Relaxed point defects in Cu2ZnGeTeS3 (Cm)

Each is one defect in a periodic cell, named by the atoms that it adds and removes. Nearby atoms may have rearranged, and its site needn't be the most stable one. Unless it was free, the lattice is the bulk crystal's, which may come from another functional.

W in place of one Cu atom (Cu11Ge6S18Te6WZn6, charge -2, atomic moments summing to 0.8 μB), loosely relaxed in r2SCAN:
48
Lattice="3.9546 7.6567 5.4926 7.7231 3.8284 -5.4891 -7.8472 3.8284 -5.4937" pbc="T T T"
Zn 2.076 7.418 -8.47
S 3.928 7.715 -7.063
Te -0.046 7.661 -7.037
Cu -3.625 5.711 -5.747
Cu 0.068 5.565 -5.552
Cu 3.839 9.5 -5.622
Cu -0.064 9.769 -5.622
Cu 3.946 6.123 -5.47
Cu 3.729 13.54 -5.503
S -5.41 5.313 -4.463
S -1.984 9.498 -4.466
S -1.858 5.635 -4.355
S 1.887 9.436 -4.419
S 5.741 13.211 -4.359
S 1.983 5.797 -4.283
S 5.902 6.134 -4.269
S 5.735 9.73 -4.294
S 1.867 13.28 -4.225
Ge 9.045 7.649 -3.214
Zn -2.063 7.629 -3.104
Ge 5.584 3.839 -3.019
Ge 1.746 7.663 -2.981
Zn 2.051 11.324 -3.028
Ge -1.959 3.822 -2.923
Zn 2.156 3.797 -2.931
Ge 5.693 11.498 -2.883
Zn 5.832 7.918 -2.787
S -0.117 7.626 -1.697
Te -4.239 7.718 -1.666
Te -0.062 11.27 -1.571
S 3.884 11.461 -1.54
S 3.89 3.76 -1.397
S 7.629 7.828 -1.373
Te 3.719 7.661 -1.347
Te 7.714 11.566 -1.28
Te 0.156 4.025 -1.239
Cu -0.012 9.218 -0.023
Cu 3.809 5.517 0.058
Cu 0.036 6.276 0.125
Cu 3.877 9.807 0.07
Cu 7.771 9.454 0.165
W 0.302 2.027 0.437
S 1.913 9.62 1.242
S 1.928 5.939 1.329
S 5.797 9.564 1.262
Ge 5.506 7.535 2.528
Zn 2.116 7.79 2.724
S 3.716 7.945 4.517

W in place of one Cu atom (Cu11Ge6S18Te6WZn6, atomic moments summing to 0.8 μB), loosely relaxed in r2SCAN:
48
Lattice="3.9546 7.6567 5.4926 7.7231 3.8284 -5.4891 -7.8472 3.8284 -5.4937" pbc="T T T"
Zn 2.079 7.35 -8.43
S 3.915 7.671 -7.012
Te -0.016 7.691 -6.896
Cu -3.658 5.81 -5.742
Cu 3.809 9.477 -5.603
Cu 0.029 5.536 -5.497
Cu -0.142 9.837 -5.507
Cu 3.768 13.539 -5.546
Cu 3.938 6.041 -5.439
S -5.405 5.295 -4.424
S 1.86 9.494 -4.398
S -1.899 5.695 -4.306
S 1.953 5.821 -4.277
S 5.723 9.649 -4.313
S -2.085 9.679 -4.306
S 5.721 13.182 -4.344
S 1.861 13.466 -4.278
S 5.883 5.799 -4.228
Ge 9.056 7.633 -3.243
Zn 2.084 11.438 -3.072
Zn 2.123 3.851 -2.954
Zn -2.08 7.691 -3.001
Ge 1.727 7.701 -2.965
Ge -2.005 3.848 -2.911
Ge 5.753 3.816 -2.908
Zn 5.806 7.776 -2.856
Ge 5.683 11.427 -2.907
S -0.121 7.648 -1.662
Te -4.287 7.686 -1.634
S 3.879 11.495 -1.555
S 3.966 3.845 -1.497
Te 0.024 11.319 -1.518
Te 3.718 7.687 -1.372
S 7.6 7.793 -1.418
Te 7.7 11.546 -1.325
Te 0.107 3.959 -1.23
Cu 3.813 5.548 0.029
Cu -0.02 9.223 0.008
Cu 3.855 9.829 0.035
Cu 0.012 6.233 0.101
Cu 7.755 9.445 0.103
W 0.365 1.874 0.323
S 5.786 9.59 1.234
S 1.914 9.655 1.24
S 1.914 5.898 1.269
Ge 5.698 7.709 2.576
Zn 2.064 7.755 2.635
S 3.903 7.83 4.258

W in place of one Cu atom (Cu11Ge6S18Te6WZn6, charge +2, atomic moments summing to 0.9 μB), loosely relaxed in r2SCAN:
48
Lattice="3.9546 7.6567 5.4926 7.7231 3.8284 -5.4891 -7.8472 3.8284 -5.4937" pbc="T T T"
Zn 1.935 7.549 -8.387
S 3.818 7.705 -7.028
Te -0.141 7.622 -6.849
Cu 3.803 5.989 -5.551
Cu -0.076 5.477 -5.461
Cu -4.012 5.854 -5.513
Cu 3.854 9.39 -5.49
Cu -0.047 9.774 -5.504
Cu 3.832 13.708 -5.448
S -2.011 9.624 -4.352
S -2.054 5.671 -4.316
S 5.76 5.686 -4.343
S -5.921 5.765 -4.255
S 1.892 5.783 -4.312
S 1.898 9.487 -4.336
S 5.791 9.677 -4.302
S 5.801 13.327 -4.29
S 1.876 13.432 -4.28
Ge -2.152 3.832 -2.969
Zn 2.099 3.802 -3.031
Zn -1.87 7.669 -3.008
Ge 1.835 7.651 -2.967
Zn 5.947 7.772 -2.955
Zn 2.037 11.439 -2.991
Ge 5.665 3.747 -2.871
Ge 5.678 11.498 -2.911
S 0.022 7.604 -1.612
S 7.798 7.644 -1.554
S 3.884 11.465 -1.552
S 3.862 3.764 -1.507
Te -0.045 3.905 -1.4
Te 3.866 7.626 -1.423
Te -3.919 7.731 -1.376
Te -0.051 11.404 -1.409
Te 7.719 11.469 -1.373
W -0.015 1.722 -0.022
Cu 3.898 5.495 -0.034
Cu -0.005 9.246 -0.025
Cu 7.812 9.315 0.006
Cu 3.889 9.767 -0.019
Cu 0.039 6.077 0.064
S 1.987 5.729 1.181
S 5.841 9.507 1.155
S 1.939 9.649 1.166
Ge 5.829 7.647 2.472
Zn 1.968 7.708 2.459
Ge 1.881 3.928 2.596
S 3.943 7.672 3.954
